Relaxed structures: Sr4N2HCl

In Sr4N2HCl, every Sr atom was replaced by Ca or Ba. Each began in the structure of Sr4N2HCl, and the atoms and the lattice relaxed within its symmetry.

Sr4N2HCl (R-3m), relaxed in PBEsol (our DFT code):
{"group": "R-3m", "cell": {"a": 3.809, "c": 39.642}, "sites": [["Cl", "3b", 0, 0, 0.5], ["H", "3a", 0, 0, 0], ["N", "6c", 0, 0, 0.2551], ["Sr", "6c", 0, 0, 0.112], ["Sr", "6c", 0, 0, 0.3775]]}

Sr4N2HCl (R-3m), relaxed in optPBE-vdW (VASP):
{"group": "R-3m", "cell": {"a": 3.869, "c": 40.261}, "sites": [["Cl", "3b", 0, 0, 0.5], ["H", "3a", 0, 0, 0], ["N", "6c", 0, 0, 0.2552], ["Sr", "6c", 0, 0, 0.1118], ["Sr", "6c", 0, 0, 0.3775]]}

Sr4N2HCl (R-3m), relaxed in r2SCAN+D3(BJ)-ATM (our DFT code):
{"group": "R-3m", "cell": {"a": 3.835, "c": 39.769}, "sites": [["Cl", "3b", 0, 0, 0.5], ["H", "3a", 0, 0, 0], ["N", "6c", 0, 0, 0.2551], ["Sr", "6c", 0, 0, 0.112], ["Sr", "6c", 0, 0, 0.3775]]}

Sr4N2HCl (R-3m), relaxed in HSE06 (our DFT code):
{"group": "R-3m", "cell": {"a": 3.844, "c": 40.14}, "sites": [["Cl", "3b", 0, 0, 0.5], ["H", "3a", 0, 0, 0], ["N", "6c", 0, 0, 0.255], ["Sr", "6c", 0, 0, 0.1117], ["Sr", "6c", 0, 0, 0.3782]]}

Sr4N2HCl (R-3m), relaxed in PBE0 (our DFT code):
{"group": "R-3m", "cell": {"a": 3.845, "c": 40.118}, "sites": [["Cl", "3b", 0, 0, 0.5], ["H", "3a", 0, 0, 0], ["N", "6c", 0, 0, 0.255], ["Sr", "6c", 0, 0, 0.1118], ["Sr", "6c", 0, 0, 0.3782]]}

Ca4N2HCl (R-3m), relaxed in r2SCAN+D3(BJ)-ATM (our DFT code):
{"group": "R-3m", "cell": {"a": 3.591, "c": 36.911}, "sites": [["Ca", "6c", 0, 0, 0.1109], ["Ca", "6c", 0, 0, 0.3776], ["Cl", "3b", 0, 0, 0.5], ["H", "3a", 0, 0, 0], ["N", "6c", 0, 0, 0.2557]]}

Ca4N2HCl (R-3m), relaxed in HSE06 (our DFT code):
{"group": "R-3m", "cell": {"a": 3.608, "c": 37.342}, "sites": [["Ca", "6c", 0, 0, 0.1106], ["Ca", "6c", 0, 0, 0.3782], ["Cl", "3b", 0, 0, 0.5], ["H", "3a", 0, 0, 0], ["N", "6c", 0, 0, 0.2556]]}

Ca4N2HCl (R-3m), relaxed in PBE0 (our DFT code):
{"group": "R-3m", "cell": {"a": 3.608, "c": 37.332}, "sites": [["Ca", "6c", 0, 0, 0.1106], ["Ca", "6c", 0, 0, 0.3782], ["Cl", "3b", 0, 0, 0.5], ["H", "3a", 0, 0, 0], ["N", "6c", 0, 0, 0.2555]]}

Ba4N2HCl (R-3m), relaxed in optPBE-vdW (VASP):
{"group": "R-3m", "cell": {"a": 4.072, "c": 43.636}, "sites": [["Ba", "6c", 0, 0, 0.1125], ["Ba", "6c", 0, 0, 0.3773], ["Cl", "3b", 0, 0, 0.5], ["H", "3a", 0, 0, 0], ["N", "6c", 0, 0, 0.2548]]}

Ba4N2HCl (R-3m), relaxed in r2SCAN+D3(BJ)-ATM (our DFT code):
{"group": "R-3m", "cell": {"a": 4.04, "c": 43.353}, "sites": [["Ba", "6c", 0, 0, 0.1126], ["Ba", "6c", 0, 0, 0.3774], ["Cl", "3b", 0, 0, 0.5], ["H", "3a", 0, 0, 0], ["N", "6c", 0, 0, 0.2548]]}

Ba4N2HCl (R-3m), relaxed in PBE0 (our DFT code):
{"group": "R-3m", "cell": {"a": 4.051, "c": 43.587}, "sites": [["Ba", "6c", 0, 0, 0.1124], ["Ba", "6c", 0, 0, 0.3781], ["Cl", "3b", 0, 0, 0.5], ["H", "3a", 0, 0, 0], ["N", "6c", 0, 0, 0.2546]]}

Ba4N2HCl (R-3m), held on the lattice of Sr4N2HCl, relaxed in r2SCAN (our DFT code):
{"group": "R-3m", "cell": {"a": 3.85, "c": 40.031}, "sites": [["Ba", "6c", 0, 0, 0.1117], ["Ba", "6c", 0, 0, 0.3722], ["Cl", "3b", 0, 0, 0.5], ["H", "3a", 0, 0, 0], ["N", "6c", 0, 0, 0.2577]]}

Ba4N2HCl (R-3m), held on the lattice of Sr4N2HCl, relaxed in PBEsol (our DFT code):
{"group": "R-3m", "cell": {"a": 3.809, "c": 39.642}, "sites": [["Ba", "6c", 0, 0, 0.1118], ["Ba", "6c", 0, 0, 0.3718], ["Cl", "3b", 0, 0, 0.5], ["H", "3a", 0, 0, 0], ["N", "6c", 0, 0, 0.2577]]}

Ba4N2HCl (R-3m), held on the lattice of Sr4N2HCl, relaxed in r2SCAN+D3(BJ)-ATM (our DFT code):
{"group": "R-3m", "cell": {"a": 3.835, "c": 39.773}, "sites": [["Ba", "6c", 0, 0, 0.1116], ["Ba", "6c", 0, 0, 0.3717], ["Cl", "3b", 0, 0, 0.5], ["H", "3a", 0, 0, 0], ["N", "6c", 0, 0, 0.258]]}

Ba4N2HCl (R-3m), held on the lattice of Sr4N2HCl, relaxed in HSE06 (our DFT code):
{"group": "R-3m", "cell": {"a": 3.844, "c": 40.138}, "sites": [["Ba", "6c", 0, 0, 0.1118], ["Ba", "6c", 0, 0, 0.3729], ["Cl", "3b", 0, 0, 0.5], ["H", "3a", 0, 0, 0], ["N", "6c", 0, 0, 0.2573]]}

Ba4N2HCl (R-3m), held on the lattice of Sr4N2HCl, relaxed in PBE0 (our DFT code):
{"group": "R-3m", "cell": {"a": 3.845, "c": 40.115}, "sites": [["Ba", "6c", 0, 0, 0.1118], ["Ba", "6c", 0, 0, 0.3729], ["Cl", "3b", 0, 0, 0.5], ["H", "3a", 0, 0, 0], ["N", "6c", 0, 0, 0.2574]]}
